Relaxed point defects in TeSiAl2 (I-42d)

Each is one defect in a periodic cell, named by the atoms that it adds and removes. Nearby atoms may have rearranged, and its site needn't be the most stable one. Unless it was free, the lattice is the bulk crystal's, which may come from another functional.

One Te vacancy (Al24Si12Te11, charge +2), relaxed in r2SCAN:
47
Lattice="2.979 -8.937 -5.9567 2.979 8.937 -5.9567 8.937 -2.979 5.9567" pbc="T T T"
Te 5.953 -2.991 -8.912
Si 8.958 -0.056 -8.911
Te 5.952 2.98 -8.924
Al 4.438 -4.725 -7.409
Al 7.437 -1.223 -7.417
Al 4.498 1.201 -7.424
Si 5.97 -5.961 -5.994
Te 2.981 -2.968 -5.958
Te 8.926 -2.997 -5.955
Te 2.996 2.954 -5.955
Te 8.936 2.981 -5.951
Si 5.979 0.006 -5.941
Si 11.904 -0.005 -5.924
Si 5.944 5.958 -5.91
Al 7.164 -4.469 -4.46
Al 4.758 -1.486 -4.472
Al 10.655 -1.516 -4.488
Al 7.194 1.493 -4.454
Al 4.714 4.439 -4.462
Al 4.989 -7.23 -4.229
Al 12.894 -4.703 -4.247
Te 8.941 -5.964 -2.992
Si 5.94 -2.986 -2.979
Si 11.923 -2.935 -2.977
Te 2.986 0.008 -2.987
Te 8.95 -0.007 -2.987
Si 5.96 2.977 -2.984
Si 11.87 2.965 -3.006
Al 10.199 -9.915 -1.741
Al 1.713 -1.998 -1.733
Al 7.445 -7.697 -1.477
Al 4.468 -4.188 -1.469
Al 10.43 -4.204 -1.504
Al 7.453 -1.766 -1.522
Al 4.504 1.745 -1.484
Al 10.46 1.699 -1.479
Al 7.416 4.209 -1.488
Si 8.94 2.962 -0.061
Si 8.938 -2.978 -0.036
Te 5.979 -0.009 -0.016
Al 7.731 -4.456 1.446
Al 10.179 -7.427 1.467
Al 4.231 -1.462 1.452
Al 10.156 -1.517 1.454
Al 7.715 1.489 1.472
Si 8.988 0.004 2.946
Te 5.953 -2.993 2.955

One Te vacancy (Al24Si12Te11, charge -2), relaxed in r2SCAN:
47
Lattice="2.979 -8.937 -5.9567 2.979 8.937 -5.9567 8.937 -2.979 5.9567" pbc="T T T"
Si 8.908 -0.052 -8.902
Te 5.92 2.971 -8.906
Te 5.964 -2.99 -8.815
Al 4.479 -4.873 -7.424
Al 7.509 -1.304 -7.354
Al 4.449 1.269 -7.391
Si 5.702 -6.314 -5.852
Si 5.979 0.008 -5.946
Te 3.02 3.069 -5.929
Te 8.888 -3.103 -5.831
Al 4.193 -8.021 -4.474
Al 13.754 -3.902 -4.519
Al 4.736 -1.504 -4.495
Al 6.982 -4.707 -4.416
Al 10.754 -1.521 -4.446
Al 7.162 1.523 -4.44
Al 4.772 4.629 -4.408
Te 8.951 -6.012 -2.973
Si 5.913 -3.016 -2.981
Si 12.001 -2.983 -2.972
Te 2.972 -0.001 -3.042
Te 8.972 0.045 -2.976
Si 5.964 3.043 -2.927
Al 7.551 -7.894 -1.513
Al 10.48 -4.214 -1.526
Al 4.264 -4.051 -1.499
Al 7.459 -1.765 -1.538
Al 0.955 -1.255 -1.505
Al 4.397 1.761 -1.491
Al 10.467 1.887 -1.489
Al 7.55 4.222 -1.447
Si 9.157 -9.199 -0.091
Te 5.898 -5.966 -0.085
Si 8.962 -2.984 -0.053
Si 2.685 -2.695 -0.098
Te 11.92 -6.019 -0.015
Te 6.047 0.07 -0.038
Si 9.236 3.297 0.098
Al 7.66 -4.5 1.387
Al 10.201 -1.46 1.426
Al 4.155 -1.441 1.429
Al 10.137 -7.542 1.465
Al 7.925 1.643 1.482
Si 8.935 -5.935 2.876
Te 5.933 -2.984 2.864
Si 8.941 -0.046 2.943
Al 7.885 -1.738 4.453

One Te vacancy (Al24Si12Te11, charge -1, atomic moments summing to 0.3 μB), relaxed in r2SCAN:
47
Lattice="2.979 -8.937 -5.9567 2.979 8.937 -5.9567 8.937 -2.979 5.9567" pbc="T T T"
Si 8.869 -0.034 -8.974
Te 5.908 2.954 -8.959
Te 5.97 -2.961 -8.88
Al 4.5 -4.822 -7.437
Al 7.498 -1.281 -7.397
Al 4.445 1.263 -7.415
Si 11.908 -0.067 -5.978
Si 5.974 0.007 -5.966
Te 8.9 2.984 -5.985
Si 5.72 -6.267 -5.873
Te 8.878 -3.085 -5.873
Te 3.006 3.031 -5.907
Al 4.192 -7.99 -4.606
Al 13.692 -3.937 -4.601
Al 4.748 -1.511 -4.507
Al 7.008 -4.676 -4.447
Al 10.682 -1.518 -4.434
Al 7.152 1.497 -4.436
Al 4.764 4.536 -4.372
Te 8.943 -5.993 -2.986
Si 5.935 -3.015 -2.999
Si 12 -2.971 -3.014
Te 2.993 -0.02 -3.006
Te 8.949 0.034 -2.952
Si 5.971 2.996 -2.902
Al 10.494 -4.215 -1.553
Al 10.492 -10.217 -1.497
Al 7.415 -7.774 -1.549
Al 4.378 -4.171 -1.526
Al 7.452 -1.773 -1.523
Al 1.417 -1.697 -1.518
Al 4.419 1.752 -1.452
Al 10.444 1.841 -1.452
Al 7.525 4.21 -1.434
Si 8.981 -2.989 -0.065
Te 11.919 -6.007 -0.019
Si 2.918 -2.904 0.009
Te 6.05 0.052 -0.007
Si 9.196 3.268 0.092
Al 7.711 -4.456 1.427
Al 10.135 -7.483 1.483
Al 10.174 -1.495 1.459
Al 4.228 -1.443 1.474
Al 7.893 1.646 1.482
Si 8.916 -5.943 2.931
Te 5.968 -2.966 2.941
Si 8.954 -0.009 2.946

One Si vacancy (Al24Si11Te12, charge -4), loosely relaxed in r2SCAN:
47
Lattice="2.979 -8.937 -5.9567 2.979 8.937 -5.9567 8.937 -2.979 5.9567" pbc="T T T"
Te 6.001 -2.995 -8.927
Si 8.786 -0.014 -8.799
Al 4.46 -4.714 -7.475
Al 7.115 -0.704 -6.965
Al 4.834 0.691 -6.971
Si 5.969 -5.947 -5.973
Te 9.033 -3.007 -5.951
Te 3.006 2.897 -5.957
Te 3.033 -2.96 -5.946
Te 14.856 -2.962 -5.911
Si 11.876 0.007 -5.912
Al 5.303 -1.129 -4.977
Al 6.663 1.156 -4.979
Al 7.212 -4.404 -4.513
Al 4.702 4.422 -4.481
Al 4.739 -7.379 -4.4
Al 13.12 -4.536 -4.394
Al 10.775 -1.541 -4.336
Si 5.962 -2.809 -3.153
Si 5.995 2.829 -3.136
Te 8.93 -5.966 -2.974
Te 2.964 -5.902 -2.976
Te 2.951 -0.024 -2.982
Te 8.974 0.011 -2.984
Si 11.895 2.978 -2.979
Te 8.904 5.941 -2.979
Si 12.09 -2.971 -2.833
Al 4.496 -4.077 -1.632
Al 7.495 -1.761 -1.562
Al 4.436 1.767 -1.568
Al 10.382 -10.146 -1.461
Al 7.386 -7.702 -1.458
Al 10.493 -4.214 -1.47
Al 1.46 -1.704 -1.493
Al 10.462 1.669 -1.465
Al 7.4 4.086 -1.541
Te 5.909 -5.902 -0.057
Si 2.96 -2.975 -0.023
Si 8.946 -2.981 -0.011
Te 5.909 -0.024 0.01
Si 8.949 2.948 -0.019
Al 7.696 -4.495 1.438
Al 10.205 -7.415 1.467
Al 10.17 -1.499 1.516
Al 7.693 1.474 1.474
Al 4.073 -1.47 1.565
Si 8.901 -0.014 2.982

One Si vacancy (Al24Si11Te12, charge +2), relaxed in r2SCAN:
47
Lattice="2.979 -8.937 -5.9567 2.979 8.937 -5.9567 8.937 -2.979 5.9567" pbc="T T T"
Te 5.979 -2.967 -8.893
Te 5.976 2.983 -8.898
Al 4.445 1.266 -7.482
Al 4.474 -4.751 -7.449
Al 7.494 -1.255 -7.432
Si 5.958 -5.952 -5.957
Te 3.04 -2.943 -5.967
Te 2.982 2.943 -5.955
Te 8.869 2.969 -5.993
Te 8.962 -2.978 -5.931
Al 4.725 -7.424 -4.474
Al 7.206 -4.489 -4.477
Al 13.184 -4.497 -4.499
Al 4.758 -1.454 -4.465
Al 7.142 1.432 -4.512
Al 4.749 4.466 -4.5
Al 10.774 -1.471 -4.448
Te 8.94 -5.962 -2.967
Si 11.952 -3.056 -2.964
Si 6.023 -2.945 -3.015
Te 2.998 0.01 -3.022
Te 8.918 -0.037 -3.026
Si 5.894 2.918 -3.015
Te 8.92 5.96 -2.97
Si 5.933 -8.869 -2.936
Al 7.476 4.138 -1.565
Al 10.443 -10.153 -1.493
Al 7.461 -7.691 -1.458
Al 10.408 -4.212 -1.477
Al 4.452 -4.122 -1.519
Al 1.474 -1.76 -1.501
Al 7.439 -1.73 -1.461
Al 4.444 1.725 -1.464
Al 10.409 1.769 -1.541
Si 8.971 -8.915 -0.003
Si 8.912 -2.995 -0.008
Si 2.964 -2.949 -0.003
Te 0.017 0.008 -0.012
Te 5.918 -0.012 0.043
Si 8.929 2.95 0.004
Al 10.159 -7.424 1.501
Al 7.68 -4.465 1.49
Al 4.147 -1.504 1.547
Al 10.127 -1.508 1.486
Al 7.7 1.471 1.495
Si 8.926 -5.944 2.961
Si 8.944 0 2.971

One Si vacancy (Al24Si11Te12, charge -2), loosely relaxed in r2SCAN:
47
Lattice="2.979 -8.937 -5.9567 2.979 8.937 -5.9567 8.937 -2.979 5.9567" pbc="T T T"
Te 5.942 0.016 -11.868
Te 6.021 -2.984 -8.932
Si 8.918 0.057 -8.889
Te 5.971 2.943 -8.874
Al 4.469 -4.686 -7.501
Al 7.242 -0.455 -7.143
Al 4.711 0.351 -7.086
Si 5.974 -5.896 -6.004
Te 8.916 -2.86 -6.014
Te 3.08 2.799 -5.975
Si 5.946 5.935 -5.956
Te 2.993 -2.971 -5.933
Si 11.906 0.02 -5.931
Al 4.788 -1.016 -4.676
Al 7.101 1.062 -4.699
Al 7.163 -4.324 -4.553
Al 4.725 4.381 -4.486
Al 4.775 -7.353 -4.446
Al 13.145 -4.569 -4.433
Al 10.758 -1.532 -4.417
Si 5.91 -2.752 -3.153
Si 6.018 2.791 -3.132
Te 8.899 -5.897 -3.029
Si 11.926 2.95 -2.97
Te 8.938 5.932 -2.978
Si 11.988 -3.051 -2.924
Te 2.886 0.026 -2.92
Te 9.004 -0.034 -2.94
Al 4.461 -4.085 -1.633
Al 7.416 4.106 -1.573
Al 10.411 -10.153 -1.464
Al 7.461 -7.65 -1.489
Al 10.427 -4.235 -1.485
Al 7.43 -1.76 -1.516
Al 10.497 1.676 -1.453
Al 4.468 1.781 -1.527
Al 1.447 -1.755 -1.443
Te 5.941 -5.902 -0.065
Si 8.919 -2.988 -0.009
Te 5.9 -0.018 0.028
Si 8.939 2.937 -0.028
Al 10.221 -7.48 1.525
Al 7.715 -4.511 1.465
Al 10.133 -1.46 1.478
Al 7.676 1.496 1.481
Al 4.123 -1.513 1.555
Si 8.896 0.018 2.977

One Si vacancy (Al24Si11Te12, charge -3, atomic moments summing to 0.4 μB), loosely relaxed in r2SCAN:
47
Lattice="2.979 -8.937 -5.9567 2.979 8.937 -5.9567 8.937 -2.979 5.9567" pbc="T T T"
Te 6.008 -2.974 -8.907
Te 5.954 2.984 -8.891
Si 8.834 -0.001 -8.838
Al 4.461 -4.709 -7.477
Al 7.145 -0.68 -7.074
Al 4.775 0.553 -6.997
Si 5.969 -5.936 -5.982
Te 8.978 -2.943 -5.976
Te 3.038 2.871 -5.96
Te 3.014 -2.975 -5.94
Te 14.869 -2.963 -5.916
Si 11.891 0.012 -5.922
Al 5.095 -1.04 -4.852
Al 6.854 1.101 -4.82
Al 7.195 -4.385 -4.53
Al 4.716 4.422 -4.477
Al 4.75 -7.375 -4.414
Al 13.131 -4.536 -4.408
Al 10.765 -1.525 -4.367
Si 5.955 -2.783 -3.163
Si 6 2.832 -3.123
Te 8.916 -5.949 -2.995
Te 2.946 -0.012 -2.969
Te 8.967 0.015 -2.981
Si 11.911 2.97 -2.98
Te 8.919 5.939 -2.983
Si 12.045 -2.997 -2.864
Al 4.478 -4.073 -1.645
Al 4.447 1.771 -1.552
Al 7.406 4.109 -1.551
Al 10.398 -10.15 -1.465
Al 7.408 -7.691 -1.47
Al 10.466 -4.231 -1.477
Al 7.473 -1.753 -1.547
Al 1.462 -1.72 -1.481
Al 10.471 1.688 -1.465
Te 5.907 -5.906 -0.071
Si 2.966 -2.983 -0.02
Si 8.937 -2.985 -0.016
Te 5.91 -0.018 0.012
Si 8.942 2.955 -0.016
Al 7.699 -4.503 1.442
Al 10.213 -7.449 1.496
Al 10.165 -1.491 1.5
Al 7.691 1.48 1.476
Al 4.1 -1.487 1.553
Si 8.907 -0.006 2.977

One Si vacancy (Al24Si11Te12, charge +1, atomic moments summing to 0.3 μB), relaxed in r2SCAN:
47
Lattice="2.979 -8.937 -5.9567 2.979 8.937 -5.9567 8.937 -2.979 5.9567" pbc="T T T"
Te 5.952 -2.986 -8.977
Al 7.248 -1.056 -7.555
Al 4.66 1.052 -7.601
Al 4.468 -4.688 -7.431
Te 8.88 -2.863 -6.006
Te 3.063 2.809 -6.015
Si 5.93 5.953 -5.967
Si 5.97 -5.883 -5.946
Te 3.164 -2.819 -5.904
Te 8.762 2.854 -5.915
Al 4.749 -7.388 -4.502
Al 13.14 -4.52 -4.538
Al 7.23 -4.417 -4.469
Al 10.755 -1.449 -4.498
Al 4.73 4.407 -4.529
Al 6.888 1.147 -4.373
Al 5.024 -1.187 -4.338
Si 5.934 -8.862 -2.979
Te 3.007 -5.938 -3.001
Te 8.944 -5.936 -2.958
Si 11.921 -3.051 -3.028
Si 6.022 -2.951 -2.953
Te 8.932 -0.076 -2.979
Si 5.889 2.922 -2.993
Si 11.906 2.967 -2.985
Te 8.914 5.96 -2.977
Te 2.999 0.025 -2.946
Al 7.438 4.168 -1.555
Al 10.447 -10.14 -1.512
Al 7.421 -7.669 -1.461
Al 4.466 -4.18 -1.488
Al 10.451 -4.205 -1.453
Al 1.469 -1.762 -1.497
Al 10.44 1.702 -1.526
Al 7.474 -1.776 -1.411
Al 4.435 1.764 -1.43
Si 8.985 -8.87 -0.03
Te 0.009 0.018 -0.016
Si 8.913 2.924 -0.04
Si 8.927 -3.043 0.052
Te 5.919 -0.015 0.055
Al 10.209 -7.367 1.459
Al 7.634 -4.535 1.494
Al 4.133 -1.519 1.528
Al 10.16 -1.515 1.507
Al 7.696 1.48 1.503
Si 8.967 0.023 2.974

One Si vacancy (Al24Si11Te12, charge -1, atomic moments summing to 0.3 μB), loosely relaxed in r2SCAN:
47
Lattice="2.979 -8.937 -5.9567 2.979 8.937 -5.9567 8.937 -2.979 5.9567" pbc="T T T"
Te 5.948 0.018 -11.865
Te 6.041 -2.953 -8.882
Si 8.905 0.075 -8.878
Te 5.971 2.915 -8.831
Al 4.486 -4.711 -7.517
Al 7.371 -0.517 -7.029
Al 4.595 0.435 -6.952
Si 5.981 -5.921 -6.018
Te 8.934 -2.869 -5.995
Te 3.069 2.817 -5.96
Si 5.943 5.95 -5.955
Si 11.904 0.008 -5.925
Al 7.279 1.224 -4.773
Al 4.597 -1.184 -4.719
Al 7.153 -4.345 -4.565
Al 4.74 4.4 -4.479
Al 4.762 -7.352 -4.445
Al 13.178 -4.57 -4.427
Al 10.785 -1.546 -4.4
Si 5.899 -2.749 -3.186
Si 6.017 2.773 -3.155
Te 8.893 -5.899 -3.04
Te 2.871 0.02 -2.95
Te 8.998 -0.035 -2.974
Si 11.923 2.962 -2.974
Te 8.936 5.946 -2.981
Si 12.021 -3.072 -2.897
Al 4.437 -4.061 -1.651
Al 7.448 4.092 -1.601
Al 10.417 -10.152 -1.46
Al 7.473 -7.648 -1.485
Al 10.413 -4.243 -1.497
Al 7.406 -1.745 -1.536
Al 4.476 1.746 -1.542
Al 10.48 1.695 -1.478
Al 1.438 -1.754 -1.439
Te 5.988 -5.837 -0.094
Te 11.872 -6.02 -0.004
Si 8.915 -2.97 -0.041
Te 5.898 -0.022 0.029
Si 8.945 2.94 -0.017
Al 7.736 -4.469 1.474
Al 10.111 -1.457 1.465
Al 7.673 1.495 1.476
Al 10.194 -7.517 1.562
Al 4.116 -1.504 1.562
Si 8.891 0.017 2.97

One Al vacancy (Al23Si12Te12, charge -3), loosely relaxed in r2SCAN:
47
Lattice="2.979 -8.937 -5.9567 2.979 8.937 -5.9567 8.937 -2.979 5.9567" pbc="T T T"
Te 5.97 -2.932 -8.922
Al 7.609 -1.058 -7.584
Al 4.525 1.29 -7.502
Al 4.651 -4.891 -7.345
Te 3.014 -3.024 -5.958
Te 8.935 -2.999 -5.952
Si 5.997 -0.003 -6.021
Te 3.025 -8.889 -5.905
Te 2.97 2.975 -5.938
Si 5.816 -6.256 -5.713
Al 7.107 -4.576 -4.558
Al 13.186 -4.434 -4.545
Al 4.769 -1.491 -4.502
Al 10.73 -1.525 -4.498
Al 7.154 1.506 -4.491
Al 4.737 4.531 -4.451
Si 5.817 -8.625 -3.225
Te 2.992 -5.956 -3.03
Te 8.946 -5.982 -2.963
Si 5.965 -3.022 -3.012
Si 11.952 -2.991 -2.984
Te 3.006 -0.002 -2.968
Te 8.941 -0.011 -3.001
Si 5.938 2.983 -2.978
Al 7.383 -7.876 -1.566
Al 4.384 -4.199 -1.535
Al 10.463 -4.237 -1.5
Al 7.437 -1.782 -1.501
Al 10.424 1.77 -1.491
Al 7.446 4.201 -1.485
Al 10.475 -10.222 -1.439
Al 1.41 -1.714 -1.448
Al 4.403 1.897 -1.402
Si 8.95 -8.931 -0.01
Te 5.948 -5.966 -0.039
Si 8.952 -2.999 -0.017
Si 2.978 -2.921 0.001
Te 5.973 -0.018 -0.002
Si 8.925 2.959 0.012
Al 10.163 -7.472 1.548
Al 7.671 -4.461 1.475
Al 10.151 -1.511 1.517
Al 7.734 1.458 1.522
Al 4.089 -1.379 1.564
Si 8.914 -5.934 2.958
Te 5.926 -2.958 2.955
Si 8.983 -0.007 3.033

One Al vacancy (Al23Si12Te12, charge -2, atomic moments summing to 0.4 μB), loosely relaxed in r2SCAN:
47
Lattice="2.979 -8.937 -5.9567 2.979 8.937 -5.9567 8.937 -2.979 5.9567" pbc="T T T"
Te 5.975 0.004 -11.869
Te 5.948 -2.995 -8.875
Al 7.485 -0.999 -7.674
Al 4.473 1.315 -7.497
Al 4.586 -4.998 -7.213
Te 8.884 -2.928 -6.035
Si 5.961 0.034 -6.03
Te 3.021 -3.044 -5.93
Si 5.924 -6.353 -5.603
Al 7.144 -4.551 -4.512
Al 13.17 -4.449 -4.512
Al 4.786 -1.492 -4.507
Al 10.684 -1.512 -4.51
Al 7.142 1.508 -4.486
Al 4.716 4.517 -4.446
Si 5.949 -8.615 -3.283
Te 2.952 -5.943 -3.016
Te 9.002 -5.939 -2.967
Si 5.971 -3.009 -3.003
Si 11.934 -2.97 -2.999
Te 3.015 -0.024 -2.976
Te 8.929 0.002 -3.006
Si 5.916 2.982 -2.967
Si 11.874 3.002 -2.994
Te 8.89 5.983 -2.997
Al 7.433 -7.723 -1.565
Al 4.381 -4.199 -1.551
Al 10.501 -4.221 -1.478
Al 7.489 -1.805 -1.52
Al 1.405 -1.725 -1.462
Al 10.401 1.781 -1.491
Al 7.414 4.217 -1.487
Al 10.451 -10.232 -1.44
Al 4.45 1.794 -1.393
Si 8.918 -8.936 -0.032
Te 5.93 -5.942 -0.027
Si 2.952 -2.952 -0.018
Si 8.979 -3.004 -0.004
Te 6.06 -0.029 -0.014
Te 11.888 0.016 0.012
Si 8.912 2.988 0.007
Al 4.16 -1.398 1.432
Al 10.13 -7.474 1.536
Al 7.678 -4.455 1.47
Al 10.172 -1.515 1.524
Al 7.783 1.473 1.542
Si 8.99 -0.035 3.054

One interstitial Te atom (Al24Si12Te13, charge -2), relaxed in r2SCAN:
49
Lattice="2.979 -8.937 -5.9567 2.979 8.937 -5.9567 8.937 -2.979 5.9567" pbc="T T T"
Si 8.957 -0.085 -8.97
Te 5.953 2.905 -8.957
Al 4.71 0.912 -7.492
Al 4.335 -4.858 -7.358
Te 5.612 -2.566 -7.386
Al 7.717 -1.078 -7.162
Si 5.889 -6.103 -5.956
Si 11.871 -0.078 -5.947
Te 9.028 -2.96 -5.805
Si 6.21 0.202 -5.756
Al 4.978 -1.706 -4.868
Al 12.883 -4.399 -4.792
Al 4.739 4.307 -4.85
Al 7.145 -4.532 -4.562
Al 4.696 -7.551 -4.453
Te 2.401 5.376 -4.538
Al 10.748 -1.5 -4.319
Al 7.251 1.721 -4.258
Si 6.019 -3.004 -3.086
Te 3.005 -0.071 -3.09
Te 8.886 -6.009 -2.971
Si 11.99 -3.102 -2.967
Si 5.718 3.109 -3.021
Te 8.994 0.088 -2.89
Si 11.813 2.947 -2.887
Al 10.416 -10.125 -1.563
Al 4.529 -4.211 -1.621
Al 1.516 -1.761 -1.58
Al 7.472 -1.759 -1.57
Al 4.364 1.699 -1.563
Al 7.182 4.345 -1.635
Al 7.417 -7.77 -1.484
Al 10.421 -4.28 -1.476
Al 10.476 1.873 -1.138
Te 12.044 -0.373 -0.261
Si 3.043 -3.014 -0.15
Si 8.563 3.062 -0.227
Te 5.927 -0.02 -0.085
Te 5.981 -5.932 -0.012
Si 8.931 -2.987 -0.038
Te 11.65 -6.1 0.137
Al 4.202 -1.542 1.405
Al 10.222 -1.521 1.434
Al 7.657 1.542 1.421
Al 7.749 -4.483 1.48
Al 9.982 -7.534 1.604
Te 5.928 -2.982 2.92
Si 8.915 0.012 2.86
Te 8.903 -2.969 5.851

One interstitial Te atom (Al24Si12Te13, charge -1, atomic moments summing to 0.4 μB), loosely relaxed in r2SCAN:
49
Lattice="2.979 -8.937 -5.9567 2.979 8.937 -5.9567 8.937 -2.979 5.9567" pbc="T T T"
Te 5.959 2.919 -8.961
Te 5.602 -2.412 -7.538
Al 4.654 0.963 -7.535
Al 4.374 -4.8 -7.37
Al 7.777 -1.087 -7.188
Si 5.915 -6.058 -5.97
Si 11.885 -0.06 -5.958
Te 9.049 -3.009 -5.86
Si 6.134 0.11 -5.824
Al 12.911 -4.405 -4.787
Al 4.757 4.326 -4.826
Al 4.8 -1.594 -4.655
Al 4.707 -7.514 -4.471
Al 7.176 -4.527 -4.547
Al 10.728 -1.492 -4.372
Al 7.213 1.627 -4.299
Te 2.417 5.357 -4.336
Si 6.008 -3.005 -3.083
Te 2.986 -0.062 -3.061
Si 6.003 -8.976 -3.029
Te 8.908 -5.986 -2.976
Si 11.955 -3.077 -3.004
Si 5.744 3.066 -3.044
Te 8.963 0.046 -2.926
Si 11.823 2.941 -2.901
Al 7.254 4.26 -1.66
Al 4.535 -4.222 -1.601
Al 1.501 -1.785 -1.558
Al 7.454 -1.772 -1.551
Al 10.411 -10.153 -1.545
Al 7.442 -7.747 -1.495
Al 10.423 -4.248 -1.484
Al 4.39 1.709 -1.547
Al 10.449 1.78 -1.251
Te 12.001 -0.32 -0.242
Si 8.637 3.005 -0.198
Si 3.051 -3.006 -0.139
Te 5.933 -0.022 -0.071
Te 5.962 -5.966 -0.009
Si 8.921 -2.996 -0.03
Te 11.689 -6.067 0.138
Al 4.206 -1.538 1.42
Al 10.181 -1.513 1.445
Al 7.664 1.51 1.444
Al 7.729 -4.499 1.478
Al 10.008 -7.526 1.593
Te 5.935 -2.995 2.922
Si 8.911 0.004 2.911
Te 8.919 -2.985 5.87

One interstitial Si atom (Al24Si13Te12, charge +2), loosely relaxed in r2SCAN:
49
Lattice="2.979 -8.937 -5.9567 2.979 8.937 -5.9567 8.937 -2.979 5.9567" pbc="T T T"
Te 6.012 -2.979 -8.944
Al 4.476 -4.673 -7.491
Al 4.547 1.173 -7.515
Al 7.497 -1.223 -7.449
Si 5.909 -5.933 -5.972
Te 8.982 -3.012 -5.971
Si 6.003 -0.006 -5.971
Te 3.039 2.92 -5.938
Si 5.978 5.947 -5.942
Al 4.721 -7.431 -4.469
Al 13.186 -4.522 -4.456
Al 7.133 -4.405 -4.509
Al 4.769 -1.483 -4.494
Al 10.785 -1.524 -4.544
Al 7.202 1.489 -4.483
Al 4.793 4.468 -4.437
Al 10.513 -7.246 -4.275
Si 5.962 -8.906 -2.99
Te 3.001 -5.924 -2.978
Si 11.953 -3.001 -3.02
Si 5.955 -2.946 -2.975
Te 9.024 0 -3.044
Si 5.974 2.932 -2.981
Te 8.926 5.925 -2.951
Te 8.833 -5.818 -2.87
Te 3.059 -0.053 -2.885
Al 10.525 1.779 -1.567
Al 10.417 -10.184 -1.53
Al 7.415 -7.712 -1.459
Al 4.489 -4.184 -1.48
Al 10.461 -4.101 -1.461
Al 7.46 -1.713 -1.528
Al 4.47 1.814 -1.46
Al 7.45 4.133 -1.493
Al 1.499 -1.77 -1.437
Si 8.981 -8.901 -0.039
Te 5.97 -5.935 0.016
Te 11.92 -5.923 -0.025
Si 8.941 -2.892 0.036
Si 8.957 2.883 0.018
Te 5.938 0.056 0.075
Si 8.967 0.132 0.184
Al 10.197 -7.436 1.473
Al 7.707 -4.431 1.497
Al 4.176 -1.518 1.543
Al 10.291 -1.618 1.637
Si 9.008 -5.9 2.935
Si 8.926 0.038 2.902
Te 8.931 -2.979 5.94

One interstitial Si atom (Al24Si13Te12, charge -2), relaxed in r2SCAN:
49
Lattice="2.979 -8.937 -5.9567 2.979 8.937 -5.9567 8.937 -2.979 5.9567" pbc="T T T"
Te 5.955 -2.904 -8.978
Te 5.982 3 -8.858
Al 4.528 -4.717 -7.483
Al 7.492 -1.19 -7.502
Al 4.442 1.242 -7.41
Si 11.687 -0.03 -6.076
Te 3.024 -3.021 -5.955
Si 6.019 0.02 -5.996
Si 5.949 -5.969 -5.948
Te 8.913 -2.973 -5.931
Te 2.983 2.991 -5.876
Si 6.035 5.94 -5.89
Si 14.366 -2.323 -5.355
Al 4.592 -7.489 -4.567
Al 7.182 -4.496 -4.45
Al 4.856 -1.502 -4.515
Al 7.198 1.51 -4.457
Al 13.098 -4.208 -4.439
Al 10.667 -1.466 -4.396
Al 4.738 4.49 -4.436
Si 5.923 -8.851 -3.051
Te 3.14 -0.037 -3.039
Si 5.968 2.995 -2.957
Te 8.808 6.031 -2.975
Te 8.953 -5.951 -2.937
Si 5.992 -2.989 -2.949
Te 8.933 0.044 -2.897
Si 11.776 -2.967 -2.822
Al 1.927 -2.182 -1.863
Al 7.31 -7.618 -1.499
Al 4.496 1.773 -1.462
Al 7.456 4.229 -1.464
Al 4.514 -4.19 -1.403
Al 7.472 -1.759 -1.434
Al 10.551 1.893 -1.443
Al 10.385 -10.128 -1.347
Al 10.349 -4.202 -1.331
Te 5.994 0.03 0.031
Si 8.997 3.08 0.049
Te 5.996 -5.898 0.075
Si 8.892 -2.977 0.147
Al 10.21 -7.73 1.282
Al 4.177 -1.408 1.488
Al 7.801 1.527 1.512
Al 10.148 -1.516 1.617
Al 7.82 -4.409 1.791
Si 9.111 -6.266 2.776
Si 8.911 0.001 3.054
Te 8.774 -3.827 4.573

One interstitial Si atom (Al24Si13Te12, charge -4), loosely relaxed in r2SCAN:
49
Lattice="2.979 -8.937 -5.9567 2.979 8.937 -5.9567 8.937 -2.979 5.9567" pbc="T T T"
Si 8.955 -0.073 -8.867
Te 6.002 2.882 -8.918
Te 6.095 -3.07 -8.845
Al 4.521 -4.758 -7.403
Al 4.576 0.993 -7.417
Al 7.555 -1.387 -7.328
Te 3.249 2.837 -6.115
Si 5.963 -6.032 -5.898
Te 8.967 -3.128 -5.89
Te 3.011 -3.001 -5.925
Si 6.05 -0.156 -5.944
Si 11.853 -0.107 -5.867
Si 5.981 5.951 -5.919
Te 8.947 2.986 -5.837
Al 12.996 -4.823 -4.511
Al 4.736 4.382 -4.53
Al 4.746 -7.566 -4.445
Al 7.176 -4.501 -4.402
Al 10.696 -1.697 -4.413
Al 4.706 -1.471 -4.375
Al 7.13 1.399 -4.444
Te 8.938 -0.128 -3.066
Si 12.048 -3.163 -2.99
Si 5.909 -3.022 -2.954
Te 2.96 0.032 -2.972
Si 5.869 2.903 -3.041
Te 8.818 -5.946 -2.739
Al 7.974 3.532 -2.106
Al 10.083 2.138 -2.022
Al 1.576 -1.768 -1.521
Al 7.427 -1.78 -1.522
Al 4.465 1.714 -1.476
Al 10.415 -10.228 -1.366
Al 7.393 -7.744 -1.364
Al 4.473 -4.246 -1.436
Al 10.454 -4.117 -1.437
Si 9.032 -2.742 -0.01
Te 5.984 0.006 0.023
Te 11.872 5.791 0.049
Si 9.934 1.842 0.346
Si 7.956 3.609 0.293
Al 9.829 -0.616 1.039
Al 7.891 -4.321 1.439
Al 10.192 -7.529 1.477
Al 4.261 -1.501 1.521
Al 7.714 1.564 1.567
Si 9.077 -5.916 2.851
Te 6.028 -2.996 2.955
Si 8.842 0.041 3.148
